Relaxed structures: Cu(001) on YTaO4(−111) (M′-fergusonite structure)

The metal film is strained to fit the substrate, and the learned potential PET-MAD placed it. DFT then relaxed the substrate's upper half and the film's two nearest planes, with the rest of the film rigid.

The substrate's slab alone (48 O, 12 Ta and 12 Y atoms), relaxed in r2SCAN+rVV10:
72
Lattice="3.3222 6.6696 0 -10.5322 6.6696 0 0 0 26.65" pbc="T T F"
O -8.37 6.025 5.5
O -1.443 6.025 5.5
O -2.446 2.156 5.817
O -6.051 8.826 5.817
O -4.547 6.428 5.918
O 2.38 6.428 5.918
O 0.356 2.596 6.27
O -3.249 9.265 6.27
O -4.202 4.014 6.606
Ta -2.784 5.379 6.612
Y -8.076 8.42 6.638
Y -1.149 8.42 6.638
O -7.807 10.684 6.606
Ta -6.389 12.049 6.612
Y -6.313 4.918 6.705
Y 0.615 4.918 6.705
Ta -1.087 1.455 6.784
Ta -4.692 8.125 6.784
O -1.473 4.443 7.593
O -5.078 11.113 7.593
O -9.751 6.965 7.666
O -6.441 7.014 7.735
O -2.823 6.965 7.666
O 0.487 7.014 7.735
O -1.162 1.886 8.756
O -4.767 8.555 8.756
O -5.988 4.472 8.924
O 0.94 4.472 8.924
O -8.108 8.762 8.893
O -1.18 8.762 8.893
O -3.275 4.917 9.601
O -6.88 11.587 9.601
Ta -6.45 7.528 9.661
Ta 0.477 7.528 9.661
Y -1.184 4.022 9.783
Y -4.789 10.692 9.783
Y -9.914 7.224 9.878
Y -2.987 7.224 9.878
Ta -4.652 3.72 10.025
Ta -8.257 10.39 10.025
O -7.803 6.323 10.116
O -0.876 6.323 10.116
O -5.104 6.784 10.74
O 1.823 6.784 10.74
O -2.999 2.484 10.773
O -6.604 9.153 10.773
O 0.595 2.693 10.913
O -3.01 9.363 10.913
O -4.657 4.238 11.939
O -8.262 10.907 11.939
O -1.355 4.272 12
O -4.96 10.942 12
O -9.634 6.809 12.072
O -2.707 6.809 12.072
Ta 0.514 3.12 12.888
Ta -3.091 9.79 12.888
Y -3.024 2.825 13.032
Ta -8.318 5.868 13.042
Ta -1.391 5.868 13.042
Y -4.789 6.333 12.963
Y 2.139 6.333 12.963
Y -6.629 9.495 13.032
O -6.899 7.233 13.063
O 0.028 7.233 13.063
O -0.926 1.981 13.407
O -4.531 8.65 13.407
O -6.556 4.819 13.746
O 0.371 4.819 13.746
O -8.656 9.093 13.852
O -1.728 9.093 13.852
O -2.726 5.227 14.163
O -6.331 11.897 14.163

The strained film alone (56 Cu atoms), relaxed in r2SCAN+rVV10:
56
Lattice="3.3222 6.6696 0 -10.5322 6.6696 0 0 0 26.65" pbc="T T F"
Cu -0.764 1.998 16.199
Cu -4.01 3.427 16.199
Cu -1.557 4.38 16.199
Cu -7.257 4.856 16.199
Cu 0.897 5.333 16.199
Cu -4.803 5.809 16.199
Cu -2.349 6.762 16.199
Cu -8.05 7.238 16.199
Cu 0.104 7.715 16.199
Cu -5.596 8.191 16.199
Cu -3.142 9.144 16.199
Cu -8.842 9.62 16.199
Cu -6.389 10.573 16.199
Cu -7.181 12.955 16.199
Cu -2.387 2.712 17.887
Cu 0.067 3.665 17.887
Cu -5.634 4.142 17.887
Cu -3.18 5.094 17.887
Cu -0.726 6.047 17.887
Cu -6.426 6.524 17.887
Cu 1.728 7 17.887
Cu -3.973 7.476 17.887
Cu -9.673 7.953 17.887
Cu -1.519 8.429 17.887
Cu -7.219 8.906 17.887
Cu -4.765 9.858 17.887
Cu -8.012 11.288 17.887
Cu -5.558 12.24 17.887
Cu -0.763 1.998 19.635
Cu -4.01 3.428 19.635
Cu -1.556 4.38 19.635
Cu -7.256 4.857 19.635
Cu 0.898 5.333 19.635
Cu -4.802 5.81 19.635
Cu -2.349 6.762 19.635
Cu -8.049 7.239 19.635
Cu 0.105 7.715 19.635
Cu -5.595 8.192 19.635
Cu -3.141 9.144 19.635
Cu -8.842 9.621 19.635
Cu -6.388 10.574 19.635
Cu -7.181 12.956 19.635
Cu -2.386 2.713 21.415
Cu 0.067 3.666 21.415
Cu -5.633 4.142 21.415
Cu -3.179 5.095 21.415
Cu -0.725 6.048 21.415
Cu -6.426 6.524 21.415
Cu 1.728 7.001 21.415
Cu -3.972 7.477 21.415
Cu -9.672 7.953 21.415
Cu -1.518 8.43 21.415
Cu -7.218 8.906 21.415
Cu -4.765 9.859 21.415
Cu -8.011 11.288 21.415
Cu -5.557 12.241 21.415
